Relaxed structures from a DFT study of NH3 adsorbed on fluorinated anatase TiO2(101), with 5.2 terminal F and 5.2 bridging F per nm²

They can include metastable forms and reference structures, such as a clean host or a free molecule. Learned potentials proposed many of the starting structures, and made any amorphous part.

A slab (F24H3NO84Ti48), relaxed in r2SCAN+rVV10 with the first 42 atoms held:
160
Lattice="11.3252 0 0 0 10.2475 0 0 0 32" pbc="T T F"
F 3.767 3.546 5.002
F 7.538 3.544 5.002
F 11.314 3.545 5
F 1.879 8.669 5.002
F 5.65 8.667 5.001
F 9.429 8.669 5.001
F 3.764 1.224 6.089
F 7.542 1.224 6.09
F 11.317 1.224 6.089
F 1.877 6.347 6.089
F 5.652 6.347 6.089
F 9.429 6.348 6.089
Ti 3.766 3.128 6.697
Ti 7.542 3.128 6.697
Ti 11.317 3.127 6.695
Ti 1.878 8.25 6.697
Ti 5.652 8.25 6.696
Ti 9.428 8.251 6.696
O 1.878 3.411 6.979
O 5.653 3.412 6.982
O 9.428 3.411 6.98
O 3.765 8.535 6.982
O 7.541 8.535 6.98
O 11.316 8.536 6.98
O 3.765 4.921 7.495
O 7.541 4.921 7.494
O 11.316 4.92 7.494
O 1.878 10.044 7.495
O 5.653 10.044 7.493
O 9.428 10.045 7.494
Ti 3.766 0.142 7.724
Ti 7.541 0.141 7.724
Ti 11.317 0.142 7.724
Ti 1.879 5.265 7.725
Ti 5.654 5.265 7.725
Ti 9.43 5.266 7.725
O 3.767 1.957 8.402
O 7.542 1.957 8.403
O 11.316 1.958 8.403
O 1.879 7.081 8.402
O 5.655 7.081 8.403
O 9.43 7.081 8.403
O 1.875 4.924 9.569
O 5.65 4.926 9.568
O 9.427 4.925 9.567
O 3.768 10.049 9.567
O 7.543 10.049 9.568
O 11.318 10.049 9.567
Ti 3.764 1.676 10.264
Ti 7.539 1.675 10.264
Ti 11.313 1.677 10.265
Ti 1.882 6.802 10.265
Ti 5.658 6.797 10.261
Ti 9.43 6.802 10.265
O 1.876 2.021 10.468
O 5.65 2.019 10.468
O 9.427 2.019 10.468
O 3.77 7.142 10.467
O 7.544 7.144 10.469
O 11.319 7.143 10.469
O 3.762 3.508 11.029
O 7.538 3.509 11.022
O 11.314 3.509 11.027
O 1.882 8.632 11.023
O 5.657 8.633 11.026
O 9.432 8.633 11.026
Ti 5.651 3.848 11.233
Ti 1.876 3.856 11.22
Ti 9.424 3.855 11.22
Ti 3.772 8.977 11.22
Ti 7.543 8.982 11.227
Ti 11.319 8.979 11.219
O 3.759 0.588 11.906
O 7.53 0.593 11.907
O 11.312 0.589 11.906
O 1.89 5.713 11.909
O 5.665 5.713 11.906
O 9.438 5.713 11.905
O 1.866 3.557 13.1
O 5.647 3.555 13.099
O 9.414 3.555 13.092
O 0.002 8.68 13.095
O 3.771 8.677 13.093
O 7.551 8.686 13.097
Ti 3.759 0.283 13.772
Ti 7.53 0.293 13.779
Ti 11.306 0.29 13.774
Ti 1.89 5.415 13.775
Ti 5.668 5.41 13.763
Ti 9.435 5.418 13.774
O 1.87 0.634 13.978
O 5.643 0.636 13.981
O 9.42 0.646 13.967
O 0.005 5.765 13.973
O 3.778 5.76 13.975
O 7.552 5.758 13.984
O 3.753 2.122 14.53
O 11.313 2.122 14.542
O 1.889 7.246 14.545
O 5.664 7.249 14.53
O 9.438 7.248 14.539
O 7.53 2.122 14.565
Ti 1.872 2.46 14.739
Ti 9.419 2.466 14.742
Ti 0.003 7.587 14.744
Ti 3.782 7.581 14.749
Ti 5.635 2.445 14.787
Ti 7.55 7.594 14.761
O 1.918 4.345 15.438
O 5.669 4.349 15.428
O 9.482 4.352 15.416
O 3.751 9.467 15.427
O 7.521 9.482 15.428
O 11.286 9.475 15.427
O 1.878 2.184 16.617
O 5.579 2.201 16.636
O 9.427 2.208 16.608
O 0.005 7.323 16.612
O 3.798 7.306 16.611
O 7.542 7.336 16.609
Ti 5.708 4.018 17.234
Ti 9.459 4.051 17.25
Ti 1.915 4.04 17.265
Ti 3.78 9.159 17.258
Ti 7.469 9.218 17.274
Ti 11.268 9.166 17.259
O 7.587 4.44 17.417
O 0.026 4.366 17.52
O 1.85 9.508 17.49
O 5.616 9.506 17.515
O 9.395 9.517 17.511
O 3.818 4.324 17.573
O 7.497 0.791 18.017
O 11.281 0.77 18.032
O 1.921 5.874 18.007
O 5.679 5.883 18.043
O 9.471 5.895 18.038
O 3.753 0.729 18.069
Ti 1.792 1.019 18.266
Ti 9.331 1.055 18.311
Ti 0.029 6.167 18.313
Ti 3.818 6.154 18.32
Ti 7.577 6.192 18.291
Ti 5.531 1.064 18.604
F 1.915 2.941 18.918
F 6.062 2.946 18.894
F 9.394 2.973 18.898
F 3.734 8.054 18.914
F 7.539 8.085 18.898
F 11.306 8.075 18.906
F 5.988 0.043 19.975
F 1.855 0.629 20.002
F 9.378 0.66 20.019
F 3.788 5.705 20.025
F 7.569 5.738 19.988
F 0.065 5.757 20.016
H 3.826 2.728 20.114
N 4.385 1.907 20.33
H 3.759 1.209 20.723
H 5.066 2.169 21.035

A slab (F24H3NO84Ti48), relaxed in r2SCAN+rVV10 with the first 42 atoms held:
160
Lattice="11.3252 0 0 0 10.2475 0 0 0 32" pbc="T T F"
F 3.767 3.546 5.002
F 7.538 3.544 5.002
F 11.314 3.545 5
F 1.879 8.669 5.002
F 5.65 8.667 5.001
F 9.429 8.669 5.001
F 3.764 1.224 6.089
F 7.542 1.224 6.09
F 11.317 1.224 6.089
F 1.877 6.347 6.089
F 5.652 6.347 6.089
F 9.429 6.348 6.089
Ti 3.766 3.128 6.697
Ti 7.542 3.128 6.697
Ti 11.317 3.127 6.695
Ti 1.878 8.25 6.697
Ti 5.652 8.25 6.696
Ti 9.428 8.251 6.696
O 1.878 3.411 6.979
O 5.653 3.412 6.982
O 9.428 3.411 6.98
O 3.765 8.535 6.982
O 7.541 8.535 6.98
O 11.316 8.536 6.98
O 3.765 4.921 7.495
O 7.541 4.921 7.494
O 11.316 4.92 7.494
O 1.878 10.044 7.495
O 5.653 10.044 7.493
O 9.428 10.045 7.494
Ti 3.766 0.142 7.724
Ti 7.541 0.141 7.724
Ti 11.317 0.142 7.724
Ti 1.879 5.265 7.725
Ti 5.654 5.265 7.725
Ti 9.43 5.266 7.725
O 3.767 1.957 8.402
O 7.542 1.957 8.403
O 11.316 1.958 8.403
O 1.879 7.081 8.402
O 5.655 7.081 8.403
O 9.43 7.081 8.403
O 1.875 4.924 9.569
O 5.65 4.926 9.568
O 9.427 4.925 9.567
O 3.768 10.049 9.567
O 7.543 10.049 9.568
O 11.318 10.049 9.567
Ti 3.764 1.676 10.264
Ti 7.539 1.675 10.264
Ti 11.313 1.677 10.265
Ti 1.882 6.802 10.265
Ti 5.658 6.797 10.261
Ti 9.43 6.802 10.265
O 1.876 2.021 10.468
O 5.65 2.019 10.468
O 9.427 2.019 10.468
O 3.77 7.142 10.467
O 7.544 7.144 10.469
O 11.32 7.143 10.469
O 3.762 3.508 11.028
O 7.538 3.509 11.022
O 11.314 3.509 11.027
O 1.882 8.632 11.023
O 5.657 8.633 11.026
O 9.432 8.633 11.026
Ti 5.651 3.848 11.233
Ti 1.876 3.856 11.22
Ti 9.424 3.855 11.22
Ti 3.772 8.977 11.22
Ti 7.543 8.982 11.226
Ti 11.319 8.979 11.219
O 3.759 0.587 11.906
O 7.53 0.593 11.907
O 11.312 0.589 11.906
O 1.89 5.713 11.908
O 5.665 5.713 11.906
O 9.438 5.713 11.905
O 1.866 3.557 13.1
O 5.647 3.555 13.099
O 9.414 3.555 13.091
O 0.002 8.68 13.095
O 3.771 8.677 13.093
O 7.551 8.686 13.097
Ti 3.759 0.283 13.772
Ti 7.53 0.293 13.779
Ti 11.306 0.289 13.774
Ti 1.89 5.415 13.775
Ti 5.668 5.41 13.763
Ti 9.435 5.418 13.773
O 1.87 0.633 13.979
O 5.643 0.636 13.981
O 9.42 0.646 13.968
O 0.005 5.765 13.973
O 3.778 5.759 13.975
O 7.552 5.758 13.984
O 3.753 2.121 14.529
O 11.313 2.122 14.541
O 1.889 7.246 14.545
O 5.664 7.249 14.53
O 9.438 7.248 14.539
O 7.53 2.122 14.565
Ti 1.872 2.46 14.739
Ti 9.42 2.466 14.742
Ti 0.003 7.587 14.745
Ti 3.782 7.581 14.749
Ti 5.635 2.445 14.787
Ti 7.55 7.593 14.76
O 1.918 4.345 15.438
O 5.67 4.349 15.428
O 9.481 4.352 15.416
O 3.751 9.467 15.427
O 7.521 9.482 15.428
O 11.285 9.474 15.427
O 1.878 2.183 16.617
O 5.578 2.2 16.635
O 9.428 2.208 16.608
O 0.005 7.322 16.611
O 3.798 7.306 16.611
O 7.542 7.336 16.608
Ti 5.708 4.018 17.234
Ti 1.916 4.04 17.265
Ti 9.46 4.05 17.25
Ti 3.781 9.159 17.258
Ti 7.471 9.216 17.273
Ti 11.269 9.166 17.26
O 7.587 4.439 17.418
O 0.025 4.366 17.52
O 1.85 9.507 17.49
O 5.615 9.506 17.516
O 9.395 9.516 17.511
O 3.817 4.324 17.573
O 7.497 0.792 18.015
O 11.281 0.769 18.032
O 1.92 5.873 18.007
O 5.679 5.882 18.043
O 9.471 5.895 18.038
O 3.753 0.728 18.069
Ti 1.793 1.018 18.266
Ti 9.331 1.054 18.31
Ti 0.029 6.166 18.313
Ti 3.818 6.153 18.32
Ti 7.577 6.192 18.291
Ti 5.532 1.062 18.604
F 1.915 2.94 18.917
F 6.06 2.945 18.894
F 9.394 2.972 18.897
F 3.733 8.053 18.914
F 7.539 8.084 18.897
F 11.306 8.075 18.905
F 5.992 0.043 19.975
F 1.854 0.629 20.002
F 9.377 0.659 20.018
F 3.789 5.705 20.024
F 7.568 5.738 19.988
F 0.065 5.757 20.015
H 3.823 2.721 20.117
N 4.387 1.902 20.332
H 3.765 1.201 20.726
H 5.067 2.167 21.036
